Relaxed crystal structures

CaScMg2Si2 (Pmn21), relaxed in r2SCAN:
{"group": "Pmn2_1", "cell": {"a": 4.219, "b": 7.047, "c": 8.417}, "sites": [["Ca", "2a", 0, 0.7732, 0.181], ["Sc", "2a", 0, 0.2843, 0.3262], ["Mg", "2a", 0, 0.9002, 0.5618], ["Mg", "2a", 0, 0.3862, 0.9413], ["Si", "2a", 0, -0.0091, 0.8769], ["Si", "2a", 0, 0.5202, 0.6179]]}

Mg3NiSi2 (Pmn21), relaxed in r2SCAN:
{"group": "Pmn2_1", "cell": {"a": 4.199, "b": 6.289, "c": 7.452}, "sites": [["Mg", "2a", 0, 0.8137, 0.18], ["Mg", "2a", 0, 0.3188, 0.3922], ["Ni", "2a", 0, 0.9346, 0.5182], ["Mg", "2a", 0, 0.3432, 0.9702], ["Si", "2a", 0, -0.0374, 0.8374], ["Si", "2a", 0, 0.5949, 0.6764]]}

Mg2NiBeSi2 (Pmn21), relaxed in r2SCAN:
{"group": "Pmn2_1", "cell": {"a": 3.896, "b": 6.449, "c": 6.813}, "sites": [["Mg", "2a", 0, 0.7588, 0.18], ["Mg", "2a", 0, 0.2459, 0.3086], ["Ni", "2a", 0, 0.8894, 0.554], ["Be", "2a", 0, 0.3957, 0.9328], ["Si", "2a", 0, 0.0339, 0.8806], ["Si", "2a", 0, 0.5343, 0.6102]]}

Ca3Mg3AlSi2 (P-62m), relaxed in r2SCAN:
{"group": "P-62m", "cell": {"a": 7.34, "c": 4.545}, "sites": [["Ca", "3g", 0.5649, 0, 0.5], ["Mg", "3f", 0.2529, 0, 0], ["Si", "2c", "1/3", "2/3", 0], ["Al", "1b", 0, 0, 0.5]]}

Ca3Mg4Si4 (Immm), relaxed in PBEsol:
{"group": "Immm", "cell": {"a": 14.745, "b": 7.204, "c": 4.447}, "sites": [["Ca", "2d", 0.5, 0, 0.5], ["Ca", "4e", 0.1159, 0, 0], ["Mg", "8n", 0.3288, 0.2021, 0], ["Si", "4f", 0.2159, 0.5, 0], ["Si", "4h", 0, 0.171, 0.5]]}

Ca3Mg4Si4 (I4/mmm), relaxed in r2SCAN:
{"group": "I4/mmm", "cell": {"a": 4.369, "c": 25.852}, "sites": [["Ca", "2a", 0, 0, 0], ["Ca", "4e", 0, 0, 0.2934], ["Mg", "8g", 0, 0.5, 0.1076], ["Si", "4e", 0, 0, 0.1734], ["Si", "4e", 0, 0, 0.4537]]}

Ca3Mg4Si4 (Pm), relaxed in r2SCAN:
{"group": "Pm", "cell": {"a": 7.42, "b": 4.502, "c": 7.985, "beta": 88.55}, "sites": [["Ca", "1a", 0.519, 0, 0.319], ["Ca", "1b", 0.9833, 0.5, 0.8167], ["Ca", "1b", 0.4954, 0.5, 0.7028], ["Mg", "1a", 0.1486, 0, 0.5606], ["Mg", "1a", 0.6571, 0, 0.9361], ["Mg", "1b", 0.8786, 0.5, 0.3973], ["Mg", "1b", 0.3089, 0.5, 0.0864], ["Si", "1a", 0.2747, 0, 0.8915], ["Si", "1a", 0.7823, 0, 0.61], ["Si", "1b", 0.6895, 0.5, 0.1028], ["Si", "1b", 0.2462, 0.5, 0.417]]}
